Relaxed surfaces of Sn3Ti4C4Ta2 (P63/mmc)

Miller indices refer to the conventional cell with roughly a = 3.2 Å, c = 43.8 Å. A slab's termination, or an adsorbate's site, needn't be the most stable one. Unless it was free, the lattice is the bulk crystal's, which may come from another functional.

A (0001) slab (8 C, 6 Sn, 4 Ta and 8 Ti atoms), relaxed in r2SCAN:
26
Lattice="3.1787 0 0 -1.5894 2.7529 0 0 0 54.9215" pbc="T T F"
Sn 0 1.835 7.279
Ti 0 0 9.783
C 1.589 0.918 10.821
Ta 0 1.835 12.139
C 0 0 13.439
Ti 1.589 0.918 14.488
Sn 0 1.835 16.803
Ti 1.589 0.918 19.106
C 0 0 20.17
Ta 0 1.835 21.477
C 1.589 0.918 22.788
Ti 0 0 23.851
Sn 0 1.835 26.145
Sn 1.589 0.918 28.777
Ti 0 0 31.07
C 0 1.835 32.133
Ta 1.589 0.918 33.444
C 0 0 34.752
Ti 0 1.835 35.815
Sn 1.589 0.918 38.118
Ti 0 1.835 40.434
C 0 0 41.482
Ta 1.589 0.918 42.782
C 0 1.835 44.1
Ti 0 0 45.138
Sn 1.589 0.918 47.642

A (0001) slab with CO added as an adsorbate (33 C, 1 O, 24 Sn, 16 Ta and 32 Ti atoms), relaxed in r2SCAN with the first 52 atoms held:
106
Lattice="6.3575 0 0 -3.1787 5.5057 0 0 0 54.9215" pbc="T T F"
Sn 0 1.835 6.029
Sn 3.179 1.835 6.029
Sn -1.589 4.588 6.029
Sn 1.589 4.588 6.029
Ti 0 0 8.533
Ti 3.179 0 8.533
Ti -1.589 2.753 8.533
Ti 1.589 2.753 8.533
C 1.589 0.918 9.571
C 4.768 0.918 9.571
C 0 3.67 9.571
C 3.179 3.67 9.571
Ta 0 1.835 10.889
Ta 3.179 1.835 10.889
Ta -1.589 4.588 10.889
Ta 1.589 4.588 10.889
C 0 0 12.189
C 3.179 0 12.189
C -1.589 2.753 12.189
C 1.589 2.753 12.189
Ti 1.589 0.918 13.238
Ti 4.768 0.918 13.238
Ti 0 3.67 13.238
Ti 3.179 3.67 13.238
Sn 0 1.835 15.553
Sn 3.179 1.835 15.553
Sn -1.589 4.588 15.553
Sn 1.589 4.588 15.553
Ti 1.589 0.918 17.856
Ti 4.768 0.918 17.856
Ti 0 3.67 17.856
Ti 3.179 3.67 17.856
C 0 0 18.92
C 3.179 0 18.92
C -1.589 2.753 18.92
C 1.589 2.753 18.92
Ta 0 1.835 20.227
Ta 3.179 1.835 20.227
Ta -1.589 4.588 20.227
Ta 1.589 4.588 20.227
C 1.589 0.918 21.538
C 4.768 0.918 21.538
C 0 3.67 21.538
C 3.179 3.67 21.538
Ti 0 0 22.601
Ti 3.179 0 22.601
Ti -1.589 2.753 22.601
Ti 1.589 2.753 22.601
Sn 0 1.835 24.895
Sn 3.179 1.835 24.895
Sn -1.589 4.588 24.895
Sn 1.589 4.588 24.895
Sn -0.001 1.836 27.808
Sn 3.178 1.836 27.808
Sn -1.59 4.589 27.808
Sn 1.589 4.589 27.808
Ti 1.588 0.919 30.069
Ti 4.767 0.919 30.069
Ti -0.001 3.672 30.069
Ti 3.178 3.672 30.069
C -0.001 0.001 31.141
C 3.178 0.001 31.141
C -1.591 2.754 31.141
C 1.588 2.754 31.141
Ta -0.001 1.836 32.448
Ta 3.177 1.836 32.448
Ta -1.591 4.589 32.449
Ta 1.588 4.589 32.448
C 1.588 0.919 33.753
C 4.767 0.919 33.753
C -0.001 3.672 33.753
C 3.177 3.672 33.753
Ti 3.177 0.001 34.822
Ti 6.356 0.001 34.822
Ti 1.588 2.754 34.822
Ti 4.767 2.754 34.822
Sn -0.002 1.837 37.124
Sn 3.177 1.837 37.124
Sn -1.591 4.59 37.125
Sn 1.588 4.59 37.124
Ti -0.002 0.002 39.444
Ti 3.177 0.002 39.444
Ti -1.591 2.755 39.444
Ti 1.588 2.755 39.444
C 1.588 0.92 40.49
C 4.766 0.92 40.49
C -0.002 3.672 40.49
C 3.177 3.672 40.49
Ta -0.001 1.837 41.792
Ta 3.176 1.838 41.792
Ta -1.591 4.59 41.793
Ta 1.588 4.59 41.792
C 3.177 0.002 43.107
C 6.355 0.002 43.108
C -1.591 2.755 43.106
C 1.588 2.755 43.111
Ti 4.765 0.922 44.141
Ti -0.004 3.673 44.147
Ti 3.179 3.673 44.149
Ti 1.588 0.917 44.15
Sn 0.001 1.831 46.619
Sn 3.173 1.84 46.646
Sn 1.584 4.604 46.593
Sn -1.586 4.579 46.725
C 1.988 3.505 50.218
O 2.871 4.057 50.649

A (0001) slab (32 C, 24 Sn, 16 Ta and 32 Ti atoms), relaxed in r2SCAN with the first 52 atoms held:
104
Lattice="6.3575 0 0 -3.1787 5.5057 0 0 0 54.9215" pbc="T T F"
Sn 0 1.835 6.029
Sn 3.179 1.835 6.029
Sn -1.589 4.588 6.029
Sn 1.589 4.588 6.029
Ti 0 0 8.533
Ti 3.179 0 8.533
Ti -1.589 2.753 8.533
Ti 1.589 2.753 8.533
C 1.589 0.918 9.571
C 4.768 0.918 9.571
C 0 3.67 9.571
C 3.179 3.67 9.571
Ta 0 1.835 10.889
Ta 3.179 1.835 10.889
Ta -1.589 4.588 10.889
Ta 1.589 4.588 10.889
C 0 0 12.189
C 3.179 0 12.189
C -1.589 2.753 12.189
C 1.589 2.753 12.189
Ti 1.589 0.918 13.238
Ti 4.768 0.918 13.238
Ti 0 3.67 13.238
Ti 3.179 3.67 13.238
Sn 0 1.835 15.553
Sn 3.179 1.835 15.553
Sn -1.589 4.588 15.553
Sn 1.589 4.588 15.553
Ti 1.589 0.918 17.856
Ti 4.768 0.918 17.856
Ti 0 3.67 17.856
Ti 3.179 3.67 17.856
C 0 0 18.92
C 3.179 0 18.92
C -1.589 2.753 18.92
C 1.589 2.753 18.92
Ta 0 1.835 20.227
Ta 3.179 1.835 20.227
Ta -1.589 4.588 20.227
Ta 1.589 4.588 20.227
C 1.589 0.918 21.538
C 4.768 0.918 21.538
C 0 3.67 21.538
C 3.179 3.67 21.538
Ti 0 0 22.601
Ti 3.179 0 22.601
Ti -1.589 2.753 22.601
Ti 1.589 2.753 22.601
Sn 0 1.835 24.895
Sn 3.179 1.835 24.895
Sn -1.589 4.588 24.895
Sn 1.589 4.588 24.895
Sn -0.001 1.836 27.808
Sn 3.178 1.836 27.808
Sn -1.59 4.589 27.808
Sn 1.589 4.589 27.808
Ti 1.588 0.919 30.069
Ti 4.767 0.919 30.069
Ti -0.001 3.672 30.069
Ti 3.178 3.672 30.069
C -0.001 0.001 31.141
C 3.178 0.001 31.141
C -1.591 2.754 31.141
C 1.588 2.754 31.141
Ta -0.001 1.836 32.448
Ta 3.177 1.836 32.448
Ta -1.591 4.589 32.449
Ta 1.588 4.589 32.448
C 1.588 0.919 33.753
C 4.767 0.919 33.753
C -0.001 3.672 33.753
C 3.177 3.672 33.753
Ti 3.177 0.001 34.822
Ti 6.356 0.001 34.822
Ti 1.588 2.754 34.822
Ti 4.767 2.754 34.822
Sn -0.002 1.837 37.124
Sn 3.177 1.837 37.124
Sn -1.591 4.59 37.125
Sn 1.588 4.59 37.124
Ti -0.002 0.002 39.444
Ti 3.177 0.002 39.444
Ti -1.591 2.755 39.444
Ti 1.588 2.755 39.444
C 1.588 0.92 40.49
C 4.766 0.92 40.49
C -0.002 3.672 40.49
C 3.177 3.672 40.49
Ta -0.001 1.837 41.792
Ta 3.176 1.838 41.792
Ta -1.591 4.59 41.793
Ta 1.588 4.59 41.792
C 3.177 0.002 43.107
C 6.355 0.002 43.108
C -1.591 2.755 43.106
C 1.588 2.755 43.111
Ti 4.765 0.922 44.141
Ti -0.004 3.673 44.147
Ti 3.179 3.673 44.149
Ti 1.588 0.917 44.15
Sn 0.001 1.831 46.619
Sn 3.173 1.84 46.646
Sn 1.584 4.604 46.593
Sn -1.586 4.579 46.725
